Relaxed surfaces of Cs2KRbMo2Hf2N8 (P21)

Miller indices refer to the conventional cell with roughly a = 8.7 Å, b = 8.7 Å, c = 8.7 Å, beta = 90.1°. A slab's termination, or an adsorbate's site, needn't be the most stable one. Unless it was free, the lattice is the bulk crystal's, which may come from another functional.

A (111) slab (12 Cs, 12 Hf, 6 K, 12 Mo, 48 N and 6 Rb atoms), relaxed in r2SCAN with the first 35 atoms held:
96
Lattice="12.2834 0 0 6.1382 10.6328 0 0 0 30.6913" pbc="T T F"
Hf 10.691 6.214 12.476
K 7.629 3.81 13.203
Rb 14.176 4.631 13.246
Rb 10.376 10.001 13.322
N 1.065 0.409 13.996
N 8.326 0.588 14.026
N 4.531 6.929 14.084
K 16.924 9.768 14.11
N 10.793 6.279 14.489
Cs 10.977 2.817 14.605
Cs 7.682 7.648 14.57
Cs 13.575 8.115 14.579
Cs 4.587 2.67 15.048
Mo 1.49 0.523 15.797
Mo 7.951 1.047 15.785
N 7.738 2.889 15.888
Mo 4.318 6.413 15.854
N 15.157 5.264 15.983
N 9.297 10.403 16.069
Mo 10.779 6.226 16.345
N 6.41 0.191 16.367
N 1.476 2.29 16.366
N 5.859 5.578 16.468
N 6.382 10.157 16.731
N 9.396 0.543 16.825
N 16.227 7.918 16.874
N 12.025 5.014 16.975
N 9.111 5.719 16.964
Hf 13.861 4.166 17.097
Hf 7.474 4.522 17.077
N 11.204 7.887 17.052
Hf 10.933 9.897 17.16
Hf 16.83 9.759 17.489
K 13.767 7.354 18.215
Rb 8.031 8.176 18.258
K 7.965 10.348 8.3
Rb 4.042 5.876 8.598
Rb 7.332 1.587 8.722
N 13.467 7.311 9.031
K 10.853 6.166 9.134
N 8.376 7.832 9.075
N 10.555 3.424 9.166
N 4.748 2.962 9.41
Cs 13.639 3.819 9.504
Cs 7.534 4.88 9.689
Cs 11.141 9.64 9.764
Cs 16.816 9.724 10.123
Mo 10.401 2.889 10.838
Mo 13.829 7.482 10.752
Mo 7.984 8.174 10.776
N 7.677 10.031 10.836
N 8.994 1.63 10.941
N 15.513 6.709 11.061
Mo 4.679 2.709 11.177
N 6.426 7.23 11.305
N 13.824 9.326 11.277
N 12.025 2.076 11.413
N 5.903 1.346 11.665
N 12.523 6.512 11.704
N 2.948 2.209 11.766
N 9.477 7.703 11.832
N 9.979 4.409 11.894
Hf 7.718 0.549 12.037
Hf 1.334 1.024 12.018
N 5.186 4.298 12.067
Hf 4.858 6.286 12.146
Rb 10.43 2.914 18.307
K 4.646 2.679 19.112
N 7.217 3.973 19.062
N 14.474 4.139 19.079
N 10.666 10.458 19.138
N 16.939 9.817 19.529
Cs 7.762 0.7 19.838
Cs 1.34 0.916 19.836
Cs 4.71 6.391 19.833
Cs 10.727 6.247 20.015
Mo 7.581 4.274 20.801
Mo 13.994 4.459 20.789
Mo 10.624 9.954 20.868
N 13.837 6.307 21.01
N 12.349 3.64 21.138
N 7.675 6.116 21.126
N 9.107 8.901 21.14
N 9.224 3.483 21.193
N 12.153 8.952 21.263
Mo 16.899 9.777 21.321
N 6.19 3.484 21.752
N 15.254 9.058 21.823
N 4.405 0.898 21.854
N 10.962 0.902 21.91
N 3.064 3.755 21.851
N 6.021 8.693 21.886
Hf 13.66 7.977 22.036
Hf 10.84 2.829 22.091
Hf 7.748 7.834 22.065
Hf 4.573 2.719 22.531
